Relaxed surfaces of TiCoNi2 (P4/mmm)

Miller indices refer to the conventional cell with roughly a = 3.6 Å, c = 3.6 Å. A slab's termination, or an adsorbate's site, needn't be the most stable one. Unless it was free, the lattice is the bulk crystal's, which may come from another functional.

A (111) slab (5 Co, 10 Ni and 5 Ti atoms, net moment 5.2 μB), relaxed in RPBE:
20
Lattice="5.0746 0 0 2.5373 4.5086 0 0 0 23.0895" pbc="T T F"
Ni 1.273 0.882 7.385
Ni 3.802 0.882 7.385
Co 2.537 3.126 7.401
Ti 5.075 3.106 7.393
Ti 2.537 1.646 9.407
Co 5.075 1.678 9.431
Ni 3.813 3.902 9.454
Ni 6.336 3.902 9.454
Co 2.537 0.225 11.545
Ti 5.075 0.225 11.545
Ni 3.806 2.479 11.545
Ni 6.343 2.479 11.545
Ni 1.276 1.056 13.635
Ni 3.798 1.056 13.635
Co 2.537 3.28 13.659
Ti 5.075 3.312 13.683
Co 5.075 1.833 15.689
Ti 2.537 1.852 15.697
Ni 3.81 4.077 15.705
Ni 6.339 4.077 15.705

A (111) slab with O added as an adsorbate (15 Co, 30 Ni, 1 O and 15 Ti atoms, net moment 15.7 μB), relaxed in RPBE with the first 36 atoms held:
61
Lattice="7.6119 4.5086 0 -7.6119 4.5086 0 0 0 23.0895" pbc="T T F"
Ni -1.273 0.882 6.135
Ni 1.273 0.882 6.135
Ti -5.075 3.106 6.143
Ti 0 3.106 6.143
Ti 5.075 3.106 6.143
Ni -3.81 5.39 6.135
Ni -1.265 5.39 6.135
Ni 1.265 5.39 6.135
Ni 3.81 5.39 6.135
Co -2.537 3.126 6.151
Co 2.537 3.126 6.151
Co 0 7.634 6.151
Ti -2.537 1.646 8.157
Ti 2.537 1.646 8.157
Co 0 1.678 8.181
Ni -6.336 3.902 8.204
Ni -3.813 3.902 8.204
Ni -1.261 3.902 8.204
Ni 1.261 3.902 8.204
Ni 3.813 3.902 8.204
Ni 6.336 3.902 8.204
Co -2.537 6.187 8.181
Ti 0 6.155 8.157
Co 2.537 6.187 8.181
Ti 0 0.225 10.295
Ni -3.806 2.479 10.295
Ni -1.269 2.479 10.295
Ni 1.269 2.479 10.295
Ni 3.806 2.479 10.295
Co -5.075 4.734 10.295
Ti -2.537 4.734 10.295
Co 0 4.734 10.295
Ti 2.537 4.734 10.295
Co 5.075 4.734 10.295
Ni -1.269 6.988 10.295
Ni 1.269 6.988 10.295
Ni -1.279 1.06 12.37
Ni 1.268 1.052 12.38
Ti -5.071 3.306 12.416
Co -2.539 3.275 12.397
Ti -0.005 3.316 12.413
Co 2.533 3.279 12.413
Ti 5.087 3.308 12.412
Ni 3.819 5.53 12.414
Ni -3.816 5.573 12.404
Ni -1.274 5.578 12.397
Ni 1.256 5.565 12.376
Co 0.006 7.785 12.397
Co -0.027 1.847 14.431
Ti -2.53 1.871 14.446
Ni -6.332 4.071 14.449
Ni -3.818 4.051 14.425
Ni -1.279 4.096 14.43
Ni 1.23 4.086 14.422
Ni 6.399 4.123 14.407
Co 2.534 6.337 14.422
Ti 0.006 6.365 14.45
Ni 3.817 4.121 14.512
Co -2.502 6.348 14.487
Ti 2.512 1.844 14.583
O 3.834 2.569 15.682

A (111) slab with O added as an adsorbate (15 Co, 30 Ni, 1 O and 15 Ti atoms, net moment 15.1 μB), relaxed in RPBE with the first 36 atoms held:
61
Lattice="7.6119 4.5086 0 -7.6119 4.5086 0 0 0 23.0895" pbc="T T F"
Ni -1.273 0.882 6.135
Ni 1.273 0.882 6.135
Ti -5.075 3.106 6.143
Ti 0 3.106 6.143
Ti 5.075 3.106 6.143
Ni -3.81 5.39 6.135
Ni -1.265 5.39 6.135
Ni 1.265 5.39 6.135
Ni 3.81 5.39 6.135
Co -2.537 3.126 6.151
Co 2.537 3.126 6.151
Co 0 7.634 6.151
Ti -2.537 1.646 8.157
Ti 2.537 1.646 8.157
Co 0 1.678 8.181
Ni -6.336 3.902 8.204
Ni -3.813 3.902 8.204
Ni -1.261 3.902 8.204
Ni 1.261 3.902 8.204
Ni 3.813 3.902 8.204
Ni 6.336 3.902 8.204
Co -2.537 6.187 8.181
Ti 0 6.155 8.157
Co 2.537 6.187 8.181
Ti 0 0.225 10.295
Ni -3.806 2.479 10.295
Ni -1.269 2.479 10.295
Ni 1.269 2.479 10.295
Ni 3.806 2.479 10.295
Co -5.075 4.734 10.295
Ti -2.537 4.734 10.295
Co 0 4.734 10.295
Ti 2.537 4.734 10.295
Co 5.075 4.734 10.295
Ni -1.269 6.988 10.295
Ni 1.269 6.988 10.295
Ni 1.279 1.05 12.373
Ni -1.28 1.055 12.378
Ti -5.074 3.297 12.416
Co -2.532 3.275 12.404
Ti 0.012 3.314 12.424
Co 2.52 3.277 12.422
Ti 5.082 3.301 12.415
Ni -3.815 5.56 12.378
Ni -1.256 5.559 12.39
Ni 1.265 5.563 12.381
Ni 3.807 5.573 12.405
Co 0.004 7.793 12.401
Co 0.017 1.832 14.405
Ti 2.552 1.857 14.444
Ni -1.291 4.045 14.427
Ni 3.866 4.043 14.423
Ni -6.332 4.121 14.413
Ni -3.805 4.063 14.422
Ni 6.354 4.078 14.444
Co -2.551 6.329 14.432
Ti -2.521 1.83 14.461
Ni 1.324 4.064 14.53
Co 2.601 6.312 14.508
Ti -0.044 6.37 14.559
O 1.263 5.649 15.664

A (111) slab with O added as an adsorbate (15 Co, 30 Ni, 1 O and 15 Ti atoms, net moment 15.7 μB), relaxed in RPBE with the first 36 atoms held:
61
Lattice="7.6119 4.5086 0 -7.6119 4.5086 0 0 0 23.0895" pbc="T T F"
Ni -1.273 0.882 6.135
Ni 1.273 0.882 6.135
Ti -5.075 3.106 6.143
Ti 0 3.106 6.143
Ti 5.075 3.106 6.143
Ni -3.81 5.39 6.135
Ni -1.265 5.39 6.135
Ni 1.265 5.39 6.135
Ni 3.81 5.39 6.135
Co -2.537 3.126 6.151
Co 2.537 3.126 6.151
Co 0 7.634 6.151
Ti -2.537 1.646 8.157
Ti 2.537 1.646 8.157
Co 0 1.678 8.181
Ni -6.336 3.902 8.204
Ni -3.813 3.902 8.204
Ni -1.261 3.902 8.204
Ni 1.261 3.902 8.204
Ni 3.813 3.902 8.204
Ni 6.336 3.902 8.204
Co -2.537 6.187 8.181
Ti 0 6.155 8.157
Co 2.537 6.187 8.181
Ti 0 0.225 10.295
Ni -3.806 2.479 10.295
Ni -1.269 2.479 10.295
Ni 1.269 2.479 10.295
Ni 3.806 2.479 10.295
Co -5.075 4.734 10.295
Ti -2.537 4.734 10.295
Co 0 4.734 10.295
Ti 2.537 4.734 10.295
Co 5.075 4.734 10.295
Ni -1.269 6.988 10.295
Ni 1.269 6.988 10.295
Ni -1.278 1.056 12.373
Ni 1.282 1.058 12.402
Ti -5.075 3.304 12.409
Co -2.568 3.28 12.431
Ti -0.014 3.307 12.416
Co 2.537 3.298 12.392
Ti 5.088 3.307 12.416
Ni -3.819 5.567 12.402
Ni -1.26 5.565 12.373
Ni 1.255 5.559 12.373
Ni 3.82 5.559 12.373
Co 0.03 7.789 12.431
Ti -2.528 1.842 14.444
Co -0.031 1.859 14.403
Ni -1.272 4.087 14.431
Ni 1.256 4.07 14.449
Ni 3.819 4.07 14.449
Ni 6.347 4.087 14.431
Co 2.537 6.252 14.396
Co -2.506 6.367 14.403
Ti -0.009 6.351 14.444
Ni -6.348 4.036 14.51
Ni -3.801 4.036 14.51
Ti 2.537 1.837 14.617
O -5.075 4.869 15.719
